Relaxed crystal structures

BaSn4O2(BO3)2 (C2/c), relaxed in r2SCAN:
{"group": "C2/c", "cell": {"a": 7.339, "b": 7.299, "c": 21.158, "beta": 100.89}, "sites": [["Ba", "4e", 0, 0.08, 0.25], ["Sn", "8f", 0.9051, 0.1042, 0.064], ["Sn", "8f", 0.3845, 0.1235, 0.0636], ["B", "8f", 0.2464, 0.2865, 0.1595], ["O", "8f", 0.2058, 0.3566, 0.2124], ["O", "8f", 0.1674, 0.1238, 0.129], ["O", "8f", 0.386, 0.3546, 0.1276], ["O", "8f", 0.1087, 0.1373, -0.0011]]}

ZnSn4O2(BO3)2 (P-4), relaxed in r2SCAN:
{"group": "P-4", "cell": {"a": 5.692, "c": 7.956}, "sites": [["Zn", "1a", 0, 0, 0], ["Sn", "4h", 0.2413, 0.3135, 0.3105], ["B", "2g", 0, 0.5, 0.962], ["O", "2g", 0, 0.5, 0.1361], ["O", "4h", 0.2935, 1.0429, 0.1243], ["O", "2f", 0.5, 0.5, 0.2171]]}

CaSn2(BO3)2 (P-3), relaxed in r2SCAN:
{"group": "P-3", "cell": {"a": 4.928, "c": 8.198}, "sites": [["Ca", "1a", 0, 0, 0], ["Sn", "2d", "2/3", "1/3", 0.3235], ["B", "2d", "1/3", "2/3", 0.1811], ["O", "6g", 0.3513, 0.3966, 0.1789]]}

Ca3Sn12(BO3)10 (P-1), relaxed in r2SCAN:
{"group": "P-1", "cell": {"a": 8.515, "b": 12.998, "c": 8.473, "alpha": 90.38, "beta": 91, "gamma": 70.9}, "sites": [["Ca", "1a", 0, 0, 0], ["Ca", "2i", 0.7996, 0.3954, 0.0021], ["Sn", "2i", 0.4004, 0.1888, 0.0074], ["Sn", "2i", 0.051, 0.209, 0.3324], ["Sn", "2i", 0.4636, 0.4006, 0.3108], ["Sn", "2i", 0.8782, 0.5962, 0.3105], ["Sn", "2i", 0.2814, 0.7968, 0.3103], ["Sn", "2i", 0.6922, -0.0016, 0.343], ["B", "2i", 0.7346, 0.2006, 0.194], ["B", "2i", 0.1388, 0.3963, 0.1664], ["B", "2i", 0.5406, 0.5975, 0.167], ["B", "2i", 0.9356, 0.8006, 0.1694], ["B", "2i", 0.331, 0.0041, 0.2231], ["O", "2i", 0.9028, 0.1478, 0.1816], ["O", "2i", 0.8603, 0.9115, 0.1665], ["O", "2i", 0.2323, 0.9412, 0.183], ["O", "2i", 0.3093, 0.3439, 0.1533], ["O", "2i", 0.2627, 0.1161, 0.2198], ["O", "2i", 0.626, 0.1436, 0.2114], ["O", "2i", 0.7092, 0.546, 0.1737], ["O", "2i", 0.6749, 0.3127, 0.1871], ["O", "2i", 0.0317, 0.338, 0.1745], ["O", "2i", 0.106, 0.7546, 0.1686], ["O", "2i", 0.0815, 0.5081, 0.171], ["O", "2i", 0.4338, 0.5376, 0.1685], ["O", "2i", 0.4953, 0.9532, 0.2575], ["O", "2i", 0.474, 0.7095, 0.1553], ["O", "2i", 0.8399, 0.7323, 0.1642]]}

BaSn2(BO3)2 (P-3), relaxed in r2SCAN:
{"group": "P-3", "cell": {"a": 5.097, "c": 8.69}, "sites": [["Ba", "1a", 0, 0, 0], ["Sn", "2d", "2/3", "1/3", 0.3362], ["B", "2d", "1/3", "2/3", 0.203], ["O", "6g", 0.3969, 0.4342, 0.1966]]}

BaSn4O2(BO3)2 (P-1), relaxed in r2SCAN:
{"group": "P-1", "cell": {"a": 5.206, "b": 8.851, "c": 24.988, "alpha": 90.16, "beta": 89.46, "gamma": 90}, "sites": [["Ba", "2i", 0.2674, 0.2299, 0.3283], ["Ba", "2i", 0.7437, 0.7615, 0.3281], ["Sn", "2i", 0.7382, 0.4178, 0.4411], ["Sn", "2i", 0.2669, 0.9144, 0.4436], ["Sn", "2i", 0.7386, 0.0761, 0.2126], ["Sn", "2i", 0.2784, 0.5733, 0.2153], ["Sn", "2i", 0.9891, 0.1255, 0.0537], ["Sn", "2i", 0.9857, 0.6255, 0.054], ["Sn", "2i", 0.5094, 0.3752, 0.0539], ["Sn", "2i", 0.5078, 0.8759, 0.0541], ["B", "2i", 0.2386, 0.5791, 0.3984], ["B", "2i", 0.7754, 0.0823, 0.3948], ["B", "2i", 0.2334, 0.9088, 0.2617], ["B", "2i", 0.7752, 0.4117, 0.2585], ["O", "2i", 0.4035, 0.457, 0.3968], ["O", "2i", 0.8204, 0.235, 0.3907], ["O", "2i", 0.5281, 0.0272, 0.3937], ["O", "2i", 0.9796, 0.9829, 0.3914], ["O", "2i", 0.3408, 0.723, 0.3982], ["O", "2i", 0.9758, 0.5592, 0.3954], ["O", "2i", 0.0294, 0.0082, 0.2641], ["O", "2i", 0.6715, 0.2682, 0.258], ["O", "2i", 0.0381, 0.4309, 0.2605], ["O", "2i", 0.6106, 0.5338, 0.2608], ["O", "2i", 0.1896, 0.7561, 0.2656], ["O", "2i", 0.4804, 0.9645, 0.2634], ["O", "2i", 0.9019, 0.375, 0.0277], ["O", "2i", 0.9012, 0.8756, 0.0284], ["O", "2i", 0.5971, 0.1247, 0.0279], ["O", "2i", 0.595, 0.6254, 0.0277]]}

MgSn4O2(BO3)2 (P-4), relaxed in r2SCAN:
{"group": "P-4", "cell": {"a": 5.703, "c": 7.92}, "sites": [["Mg", "1a", 0, 0, 0], ["Sn", "4h", 0.2425, 0.3167, 0.3114], ["B", "2g", 0, 0.5, 0.9582], ["O", "2g", 0, 0.5, 0.1342], ["O", "4h", 0.2927, 0.0451, 0.1258], ["O", "2f", 0.5, 0.5, 0.2145]]}

BeSn4O2(BO3)2 (P-4), relaxed in r2SCAN:
{"group": "P-4", "cell": {"a": 5.267, "c": 8.477}, "sites": [["Be", "1a", 0, 0, 0], ["Sn", "4h", 0.2212, 0.2684, 0.3064], ["B", "2g", 0, 0.5, 0.9799], ["O", "2g", 0, 0.5, 0.1423], ["O", "4h", 0.2714, 0.0286, 0.0994], ["O", "2f", 0.5, 0.5, 0.2564]]}
